Relaxed structures: Ba2Mg4CoPt

In Ba2Mg4CoPt, every Co atom was replaced by Ni or Pd. Each began in the structure of Ba2Mg4CoPt, and the atoms and the lattice relaxed within its symmetry.

Ba2Mg4CoPt (Pm), spin-polarized, relaxed in PBEsol:
{"group": "Pm", "cell": {"a": 8.66, "b": 8.123, "c": 8.666, "beta": 98.51}, "sites": [["Ba", "1a", 0.2828, 0, 0.6085], ["Ba", "1a", 0.6066, 0, 0.2848], ["Ba", "1a", 0.9567, 0, 0.9534], ["Ba", "1b", 0.0449, 0.5, 0.0391], ["Ba", "1b", 0.3868, 0.5, 0.7155], ["Ba", "1b", 0.705, 0.5, 0.3815], ["Co", "1a", 0.2216, 0, 0.2217], ["Co", "1b", 0.4396, 0.5, 0.104], ["Co", "1b", 0.7721, 0.5, 0.7741], ["Mg", "2c", 0.002, 0.187, 0.3328], ["Mg", "2c", 0.32, 0.3132, 0.3173], ["Mg", "2c", 0.3378, 0.1888, 0.0048], ["Mg", "2c", 0.6613, 0.3145, 0.9968], ["Mg", "2c", 0.6767, 0.1895, 0.6782], ["Mg", "2c", 0.9903, 0.3147, 0.6582], ["Pt", "1a", 0.5615, 0, 0.8956], ["Pt", "1a", 0.8955, 0, 0.5602], ["Pt", "1b", 0.099, 0.5, 0.4335]]}

Ba2Mg4NiPt (Pm), relaxed in r2SCAN:
{"group": "Pm", "cell": {"a": 8.844, "b": 8.176, "c": 8.846, "beta": 96.69}, "sites": [["Ba", "1a", 0.2832, 0, 0.6166], ["Ba", "1a", 0.6159, 0, 0.2836], ["Ba", "1a", 0.9524, 0, 0.9515], ["Ba", "1b", 0.0432, 0.5, 0.0436], ["Ba", "1b", 0.3797, 0.5, 0.7117], ["Ba", "1b", 0.7098, 0.5, 0.3772], ["Mg", "2c", 0.01, 0.1863, 0.341], ["Mg", "2c", 0.32, 0.3139, 0.3176], ["Mg", "2c", 0.3417, 0.187, 0.0099], ["Mg", "2c", 0.6533, 0.3144, 0.9877], ["Mg", "2c", 0.677, 0.1871, 0.6777], ["Mg", "2c", 0.9855, 0.3145, 0.6535], ["Ni", "1a", 0.2214, 0, 0.2211], ["Ni", "1b", 0.4413, 0.5, 0.1068], ["Ni", "1b", 0.773, 0.5, 0.7746], ["Pt", "1a", 0.5579, 0, 0.8923], ["Pt", "1a", 0.8926, 0, 0.5581], ["Pt", "1b", 0.1033, 0.5, 0.4367]]}

Ba2Mg4PdPt (Pm), relaxed in r2SCAN:
{"group": "Pm", "cell": {"a": 8.921, "b": 8.225, "c": 8.923, "beta": 96.65}, "sites": [["Ba", "1a", 0.2828, 0, 0.619], ["Ba", "1a", 0.6179, 0, 0.2823], ["Ba", "1a", 0.9477, 0, 0.9469], ["Ba", "1b", 0.0464, 0.5, 0.0493], ["Ba", "1b", 0.3776, 0.5, 0.7104], ["Ba", "1b", 0.7146, 0.5, 0.379], ["Mg", "2c", 0.0067, 0.1878, 0.3429], ["Mg", "2c", 0.32, 0.3129, 0.3228], ["Mg", "2c", 0.3422, 0.1867, 0.0067], ["Mg", "2c", 0.6547, 0.3104, 0.9873], ["Mg", "2c", 0.6746, 0.1852, 0.6739], ["Mg", "2c", 0.9886, 0.3119, 0.6533], ["Pd", "1a", 0.2214, 0, 0.2218], ["Pd", "1b", 0.4405, 0.5, 0.107], ["Pd", "1b", 0.7734, 0.5, 0.7732], ["Pt", "1a", 0.5573, 0, 0.8901], ["Pt", "1a", 0.891, 0, 0.5575], ["Pt", "1b", 0.1043, 0.5, 0.4381]]}
